Relaxed structures: Fm-3m NaCl(110) on P3121 Se(10-10)

4 cells of NaCl(110) on 4 of Se(10-10), with [1-1-2] along [1-21-3]; the film is strained by +2.3% and −2.6% in the plane and +0.3% along its normal. The learned potential PET-MAD placed the film on the substrate, for up to three pairs of terminations. DFT then relaxed up to 6 Å on each side of the interface, with the rest of the substrate held and the rest of the film rigid, and the same atoms of each slab alone.

The interface (40 Cl, 40 Na and 72 Se atoms), relaxed in r2SCAN+rVV10:
152
Lattice="4.312 5.0312 0 -8.6239 10.0624 0 0 0 56" pbc="T T F"
Se -1.71 4.926 7.436
Se 2.602 4.926 7.436
Se -6.022 9.957 7.436
Se -1.71 9.957 7.436
Se 1.185 1.598 8.215
Se -3.128 6.629 8.215
Se 1.185 6.629 8.215
Se -3.127 11.66 8.215
Se -1.692 3.26 9.13
Se 2.619 3.26 9.13
Se -6.005 8.291 9.13
Se -1.693 8.291 9.13
Se -3.856 5.018 11.315
Se 0.455 5.018 11.315
Se -8.168 10.05 11.315
Se -3.856 10.05 11.315
Se -0.982 1.677 12.16
Se -5.294 6.708 12.16
Se -0.982 6.708 12.16
Se -5.294 11.739 12.16
Se 0.491 3.354 13.011
Se -3.821 8.385 13.011
Se 0.491 8.385 13.011
Se -3.821 13.417 13.011
Se -1.665 5.031 15.043
Se 2.647 5.031 15.043
Se -5.977 10.062 15.043
Se -1.665 10.062 15.043
Se 1.174 1.677 15.894
Se -3.138 6.708 15.894
Se 1.174 6.708 15.894
Se -3.138 11.739 15.894
Se -1.665 3.354 16.745
Se 2.647 3.354 16.745
Se -5.977 8.385 16.745
Se -1.665 8.385 16.745
Se -3.821 5.031 18.778
Se 0.491 5.031 18.778
Se -8.133 10.062 18.778
Se -3.821 10.062 18.778
Se -0.982 1.677 19.628
Se -5.294 6.708 19.628
Se -0.982 6.708 19.628
Se -5.294 11.739 19.628
Se 0.491 3.354 20.479
Se -3.821 8.385 20.479
Se 0.491 8.385 20.479
Se -3.821 13.417 20.479
Se -1.665 5.031 22.512
Se 2.647 5.031 22.512
Se -5.977 10.062 22.512
Se -1.665 10.062 22.512
Se 1.167 1.68 23.345
Se -3.13 6.716 23.38
Se 1.185 6.713 23.374
Se -3.133 11.743 23.37
Se -1.659 3.368 24.224
Se 2.628 3.356 24.214
Se -5.978 8.39 24.217
Se -1.667 8.399 24.226
Se -8.153 10.082 26.243
Se -3.78 5.113 26.326
Se 0.499 5.062 26.31
Se -3.866 10.133 26.346
Se -0.999 1.7 27.08
Se -5.314 11.813 27.249
Se -5.254 6.742 27.267
Se -0.885 6.775 27.257
Se 0.403 3.379 27.985
Se 0.641 8.441 27.976
Se -3.802 8.464 28.031
Se -3.891 13.547 28.03
Cl -0.037 1.114 30.743
Cl -1.195 4.919 30.845
Na 1.53 5.527 30.888
Cl -2.215 8.647 30.916
Na -5.97 11.767 30.858
Cl -3.272 12.355 30.869
Na -4.917 8.023 30.984
Na 0.434 9.32 30.976
Na -0.602 2.997 32.691
Cl 2.096 3.621 32.725
Na -3.847 14.325 32.708
Cl -4.387 6.148 32.845
Na -1.678 6.753 32.778
Cl 1.024 7.387 32.783
Cl -5.474 9.922 32.795
Na -2.764 10.518 32.804
Cl -0.067 1.108 34.74
Cl -1.131 4.866 34.768
Na 1.557 5.501 34.768
Na -4.926 8.032 34.8
Cl -2.22 8.646 34.791
Na 0.484 9.272 34.792
Na -6.004 11.809 34.77
Cl -3.312 12.436 34.766
Na -0.604 2.992 36.743
Cl 2.091 3.621 36.743
Cl -4.377 6.136 36.743
Na -1.682 6.765 36.743
Cl 1.013 7.394 36.743
Cl -5.455 9.909 36.743
Na -2.76 10.538 36.743
Na -3.838 14.312 36.743
Cl -0.065 1.105 38.712
Cl -1.143 4.878 38.712
Na 1.552 5.507 38.712
Na -4.916 8.023 38.712
Cl -2.221 8.652 38.712
Na 0.474 9.281 38.712
Na -5.994 11.796 38.712
Cl -3.299 12.425 38.712
Na -0.604 2.992 40.68
Cl 2.091 3.621 40.68
Cl -4.377 6.136 40.68
Na -1.682 6.765 40.68
Cl 1.013 7.394 40.68
Cl -5.455 9.909 40.68
Na -2.76 10.538 40.68
Na -3.838 14.312 40.68
Cl -0.065 1.105 42.649
Cl -1.143 4.878 42.649
Na 1.552 5.507 42.649
Na -4.916 8.023 42.649
Cl -2.221 8.652 42.649
Na 0.474 9.281 42.649
Na -5.994 11.796 42.649
Cl -3.299 12.425 42.649
Na -0.606 2.993 44.587
Cl 2.092 3.62 44.634
Cl -4.376 6.136 44.634
Na -1.684 6.766 44.587
Cl 1.014 7.394 44.634
Cl -5.454 9.909 44.634
Na -2.762 10.539 44.587
Na -3.84 14.313 44.587
Cl -0.062 1.107 46.562
Cl -1.14 4.88 46.562
Cl -2.218 8.654 46.562
Cl -3.296 12.427 46.562
Na 1.558 5.511 46.656
Na -4.91 8.026 46.656
Na 0.48 9.284 46.656
Na -5.988 11.8 46.656
Na -0.6 2.992 48.378
Na -1.678 6.766 48.378
Na -2.756 10.539 48.378
Na -3.834 14.312 48.378
Cl 2.096 3.622 48.579
Cl -4.372 6.137 48.579
Cl 1.018 7.395 48.579
Cl -5.45 9.911 48.579

The strained slab of Fm-3m NaCl(110) alone (40 Cl and 40 Na atoms), relaxed in r2SCAN+rVV10:
80
Lattice="4.312 5.0312 0 -8.6239 10.0624 0 0 0 32" pbc="T T F"
Cl -0.058 1.099 7.119
Cl -1.135 4.87 7.119
Cl -2.213 8.645 7.117
Cl -3.292 12.422 7.119
Na 1.555 5.502 7.314
Na -4.911 8.02 7.314
Na 0.476 9.276 7.313
Na -5.989 11.794 7.314
Na -0.597 2.985 9.032
Na -1.673 6.755 9.037
Na -2.752 10.536 9.031
Na -3.831 14.308 9.038
Cl 2.097 3.619 9.136
Cl -4.372 6.134 9.134
Cl 1.016 7.391 9.135
Cl -5.449 9.909 9.135
Cl -0.06 1.101 11.064
Cl -1.14 4.874 11.065
Na 1.557 5.507 11.108
Na -4.91 8.022 11.106
Cl -2.216 8.648 11.065
Na 0.477 9.281 11.111
Na -5.988 11.795 11.111
Cl -3.292 12.421 11.065
Na -0.6 2.989 13.047
Cl 2.095 3.618 13.047
Cl -4.373 6.133 13.047
Na -1.678 6.762 13.047
Cl 1.017 7.391 13.047
Cl -5.451 9.907 13.047
Na -2.756 10.536 13.047
Na -3.834 14.309 13.047
Cl -0.061 1.102 15.016
Cl -1.139 4.876 15.016
Na 1.556 5.505 15.016
Na -4.912 8.02 15.016
Cl -2.217 8.649 15.016
Na 0.478 9.278 15.016
Na -5.99 11.793 15.016
Cl -3.295 12.422 15.016
Na -0.6 2.989 16.985
Cl 2.095 3.618 16.985
Cl -4.373 6.133 16.985
Na -1.678 6.762 16.985
Cl 1.017 7.391 16.985
Cl -5.451 9.907 16.985
Na -2.756 10.536 16.985
Na -3.834 14.309 16.985
Cl -0.061 1.102 18.953
Cl -1.139 4.876 18.953
Na 1.556 5.505 18.953
Na -4.912 8.02 18.953
Cl -2.217 8.649 18.953
Na 0.478 9.278 18.953
Na -5.99 11.793 18.953
Cl -3.295 12.422 18.953
Na -0.601 2.99 20.891
Cl 2.097 3.618 20.938
Cl -4.371 6.133 20.938
Na -1.679 6.763 20.891
Cl 1.019 7.391 20.938
Cl -5.449 9.906 20.938
Na -2.757 10.537 20.891
Na -3.835 14.31 20.891
Cl -0.057 1.104 22.866
Cl -1.135 4.878 22.866
Cl -2.213 8.651 22.866
Cl -3.291 12.425 22.866
Na 1.563 5.508 22.96
Na -4.905 8.023 22.96
Na 0.485 9.281 22.96
Na -5.983 11.797 22.96
Na -0.595 2.99 24.683
Na -1.673 6.763 24.683
Na -2.751 10.536 24.683
Na -3.829 14.31 24.683
Cl 2.101 3.619 24.883
Cl -4.367 6.134 24.883
Cl 1.023 7.392 24.883
Cl -5.445 9.908 24.883
